Relaxed crystal structures

Co2Hf2NbN5 (R-3m), relaxed in r2SCAN:
{"group": "R-3m", "cell": {"a": 3.183, "c": 38.88}, "sites": [["Co", "6c", 0, 0, 0.1439], ["Hf", "6c", 0, 0, 0.2642], ["Nb", "3a", 0, 0, 0], ["N", "3b", 0, 0, 0.5], ["N", "6c", 0, 0, 0.0944], ["N", "6c", 0, 0, 0.3662]]}

Co2Hf2NbN5 (P-3m1), relaxed in r2SCAN:
{"group": "P-3m1", "cell": {"a": 3.222, "c": 14.163}, "sites": [["Nb", "1a", 0, 0, 0], ["N", "2d", "1/3", "2/3", 0.0724], ["Co", "2d", "1/3", "2/3", 0.2016], ["N", "2d", "1/3", "2/3", 0.3334], ["Hf", "2d", "2/3", "1/3", 0.3998], ["N", "1b", 0, 0, 0.5]]}

Co2Hf2NbN5 (P63/mmc), relaxed in r2SCAN:
{"group": "P6_3/mmc", "cell": {"a": 3.18, "c": 26.187}, "sites": [["N", "2a", 0, 0, 0], ["Hf", "4f", "2/3", "1/3", 0.0546], ["N", "4f", "1/3", "2/3", 0.0914], ["Co", "4f", "1/3", "2/3", 0.1656], ["N", "4f", "2/3", "1/3", 0.1989], ["Nb", "2b", 0, 0, 0.25]]}

Co2Hf2NbN5 (P21/m), relaxed in r2SCAN:
{"group": "P2_1/m", "cell": {"a": 5.534, "b": 3.199, "c": 12.173, "beta": 81.38}, "sites": [["Nb", "2e", 0.75, 0.25, 0.0141], ["N", "2e", 0.0603, 0.25, 0.0907], ["N", "2e", 0.5488, 0.75, 0.0933], ["Co", "2e", 0.8606, 0.75, 0.1748], ["Co", "2e", 0.3475, 0.25, 0.2105], ["N", "2e", 0.6546, 0.25, 0.2977], ["N", "2e", 0.1448, 0.75, 0.2967], ["Hf", "2e", 0.9553, 0.25, 0.3829], ["Hf", "2e", 0.4551, 0.75, 0.3816], ["N", "2e", 0.2505, 0.25, 0.4994]]}

Co2Hf2NbN5 (C2/m), relaxed in r2SCAN:
{"group": "I2/m", "cell": {"a": 7.128, "b": 4.344, "c": 6.909, "beta": 91.57}, "sites": [["Nb", "2a", 0, 0, 0], ["Co", "4i", 0.3668, 0, 0.2022], ["Hf", "4i", 0.792, 0, 0.4148], ["N", "2b", 0, 0.5, 0], ["N", "4i", 0.9142, 0, 0.702], ["N", "4i", 0.2895, 0, 0.8958]]}

Co2Hf2NbN5 (C2/m), relaxed in r2SCAN:
{"group": "C2/m", "cell": {"a": 10.331, "b": 3.183, "c": 7.889, "beta": 122.65}, "sites": [["Nb", "2a", 0, 0, 0], ["Co", "4i", 0.7646, 0, 0.2042], ["Hf", "4i", 0.5875, 0, 0.3905], ["N", "2c", 0, 0, 0.5], ["N", "4i", 0.1906, 0, 0.3119], ["N", "4i", 0.4071, 0, 0.0871]]}

Co2Hf2NbN5 (Cm), relaxed in r2SCAN:
{"group": "Im", "cell": {"a": 7.342, "b": 4.318, "c": 6.876, "beta": 91.11}, "sites": [["Hf", "2a", 0, 0, 0], ["Co", "2a", 0.442, 0, 0.1513], ["Co", "2a", 0.6453, 0, 0.7627], ["Nb", "2a", 0.7986, 0, 0.4172], ["Hf", "2a", 0.1959, 0, 0.5699], ["N", "2a", 0.5013, 0, 0.4834], ["N", "2a", 0.9187, 0, 0.682], ["N", "2a", 0.0676, 0, 0.2993], ["N", "2a", 0.2783, 0, 0.8916], ["N", "2a", 0.7216, 0, 0.0849]]}

Co2Hf2NbN5 (C2/m), relaxed in r2SCAN:
{"group": "C2/m", "cell": {"a": 10.066, "b": 4.325, "c": 9.812, "beta": 89.84}, "sites": [["Co", "4i", 0.1244, 0, 0.0506], ["Nb", "4i", 0.4548, 0, 0.1342], ["Hf", "4i", 0.7377, 0, 0.2366], ["Co", "4i", 0.0401, 0, 0.37], ["Hf", "4i", 0.3567, 0, 0.4455], ["N", "4i", 0.652, 0, 0.0432], ["N", "4i", 0.9456, 0, 0.1557], ["N", "4i", 0.2572, 0, 0.2463], ["N", "4i", 0.55, 0, 0.3494], ["N", "4i", 0.8375, 0, 0.4443]]}

Co2Hf2NbN5 (P2/m), relaxed in r2SCAN:
{"group": "P2/m", "cell": {"a": 7.223, "b": 4.348, "c": 6.886, "beta": 91.48}, "sites": [["Hf", "1a", 0, 0, 0], ["Hf", "1h", 0.5, 0.5, 0.5], ["Co", "2m", 0.4425, 0, 0.1783], ["Co", "2n", 0.8683, 0.5, 0.6944], ["Nb", "2m", 0.7962, 0, 0.4324], ["Hf", "2n", 0.2999, 0.5, 0.9138], ["N", "1g", 0.5, 0, 0.5], ["N", "1b", 0, 0.5, 0], ["N", "2m", 0.9225, 0, 0.6885], ["N", "2m", 0.279, 0, 0.9001], ["N", "2n", 0.4176, 0.5, 0.1951], ["N", "2n", 0.7886, 0.5, 0.4013]]}

Co2Hf2NbN5 (P1), relaxed in r2SCAN:
{"group": "P1", "cell": {"a": 4.286, "b": 5.525, "c": 9.949, "alpha": 91.79, "beta": 90.17, "gamma": 111.96}, "sites": [["Co", "1a", 0, 0, 0], ["Co", "1a", 0.0553, 0.1779, 0.6888], ["Co", "1a", 0.1528, 0.3635, 0.4061], ["Co", "1a", 0.2718, 0.5872, 0.0968], ["Hf", "1a", 0.352, 0.7311, 0.8117], ["Hf", "1a", 0.445, 0.9268, 0.504], ["Hf", "1a", 0.6548, 0.3279, 0.9102], ["Hf", "1a", 0.8212, 0.6832, 0.2916], ["Nb", "1a", 0.4863, 0.0899, 0.1902], ["Nb", "1a", 0.7575, 0.5027, 0.5979], ["N", "1a", 0.021, 0.0771, 0.2103], ["N", "1a", 0.1682, 0.3608, 0.8997], ["N", "1a", 0.2618, 0.546, 0.6029], ["N", "1a", 0.3462, 0.7332, 0.3009], ["N", "1a", 0.4698, 0.9435, 0.9973], ["N", "1a", 0.539, 0.1233, 0.7005], ["N", "1a", 0.6284, 0.3019, 0.4042], ["N", "1a", 0.7138, 0.4642, 0.1133], ["N", "1a", 0.8302, 0.6864, 0.7927], ["N", "1a", 0.9148, 0.8646, 0.5024]]}

Co2Hf2NbN5 (P1), relaxed in r2SCAN:
{"group": "P1", "cell": {"a": 5.413, "b": 5.527, "c": 8.138, "alpha": 70.54, "beta": 71.66, "gamma": 84.26}, "sites": [["Hf", "1a", 0, 0, 0], ["Hf", "1a", 0.4948, 0.4926, 0.5003], ["Co", "1a", 0.5239, 0.6288, 0.0802], ["Co", "1a", 0.0266, 0.1264, 0.5825], ["Co", "1a", 0.0271, 0.7392, 0.3858], ["Co", "1a", 0.5365, 0.2479, 0.8866], ["Nb", "1a", 0.0128, 0.409, 0.2079], ["Hf", "1a", 0.4965, 0.904, 0.706], ["Hf", "1a", 0.4852, 0.0847, 0.2856], ["Nb", "1a", 0.9626, 0.5928, 0.7868], ["N", "1a", 0.7436, 0.7406, 0.2448], ["N", "1a", 0.2434, 0.2396, 0.746], ["N", "1a", 0.2592, 0.4197, 0.3442], ["N", "1a", 0.7646, 0.9108, 0.844], ["N", "1a", 0.2174, 0.0815, 0.152], ["N", "1a", 0.7311, 0.566, 0.651], ["N", "1a", 0.7262, 0.1696, 0.4433], ["N", "1a", 0.2172, 0.6619, 0.9523], ["N", "1a", 0.7659, 0.3233, 0.0428], ["N", "1a", 0.2614, 0.8136, 0.5475]]}

Co2Hf2NbN5 (Cmc21), relaxed in r2SCAN:
{"group": "Cmc2_1", "cell": {"a": 4.296, "b": 9.939, "c": 10.463}, "sites": [["Nb", "4a", 0, 0.1962, 0.245], ["Hf", "4a", 0, 0.1492, 0.5588], ["Hf", "4a", 0, 0.1466, 0.9321], ["N", "4a", 0, 0.7313, 0.2471], ["N", "4a", 0, 0.0496, 0.1174], ["N", "4a", 0, 0.0537, 0.3765], ["N", "4a", 0, 0.3287, 0.0643], ["N", "4a", 0, 0.3352, 0.4235], ["Co", "4a", 0, 0.5628, 0.125], ["Co", "4a", 0, 0.546, 0.3805]]}

Li2Hf2NbN5 (P-1), no spin, relaxed in r2SCAN:
{"group": "P-1", "cell": {"a": 4.322, "b": 5.576, "c": 9.85, "alpha": 91.39, "beta": 90.05, "gamma": 112.55}, "sites": [["Li", "2i", 0.0315, 0.068, 0.3438], ["Li", "2i", 0.129, 0.2605, 0.0566], ["Hf", "2i", 0.267, 0.5269, 0.7604], ["Hf", "2i", 0.3539, 0.709, 0.4531], ["Nb", "2i", 0.3966, 0.8786, 0.1388], ["N", "2i", 0.0541, 0.1441, 0.8515], ["N", "2i", 0.1731, 0.3451, 0.5579], ["N", "2i", 0.2664, 0.531, 0.244], ["N", "2i", 0.3783, 0.7539, 0.9426], ["N", "2i", 0.455, 0.9108, 0.6518]]}

Li2Hf2NbN5 (Cmcm), no spin, relaxed in r2SCAN:
{"group": "Cmcm", "cell": {"a": 4.248, "b": 10.118, "c": 10.407}, "sites": [["Li", "8f", 0, 0.0519, 0.1172], ["Hf", "8f", 0, 0.3528, 0.0641], ["Nb", "4c", 0, 0.6961, 0.25], ["N", "4c", 0, 0.2309, 0.25], ["N", "8f", 0, 0.1739, 0.5726], ["N", "8f", 0, 0.4479, 0.6207]]}

Co2Hf2NbN5 (P21/m), relaxed in r2SCAN:
{"group": "P2_1/m", "cell": {"a": 6.202, "b": 3.006, "c": 23.291, "beta": 94.35}, "sites": [["Co", "2e", 0.0574, 0.25, 0.0449], ["Co", "2e", 0.4215, 0.25, 0.9112], ["Co", "2e", 0.6802, 0.25, 1.0001], ["Co", "2e", 0.7726, 0.25, 0.3532], ["Hf", "2e", 0.2803, 0.25, 0.155], ["Hf", "2e", 0.3706, 0.25, 0.5506], ["Hf", "2e", 0.8747, 0.25, 0.5789], ["Hf", "2e", 0.9189, 0.25, 0.7179], ["Nb", "2e", 0.433, 0.25, 0.726], ["Nb", "2e", 0.7947, 0.25, 0.1645], ["N", "2e", 0.0975, 0.25, 0.3524], ["N", "2e", 0.3241, 0.25, 0.2551], ["N", "2e", 0.3686, 0.25, 0.4557], ["N", "2e", 0.4414, 0.25, 0.6437], ["N", "2e", 0.451, 0.25, 0.8285], ["N", "2e", 0.7367, 0.25, 0.9201], ["N", "2e", 0.7754, 0.25, 0.0756], ["N", "2e", 0.8083, 0.25, 0.2607], ["N", "2e", 0.8746, 0.25, 0.4468], ["N", "2e", 0.9636, 0.25, 0.8209]]}
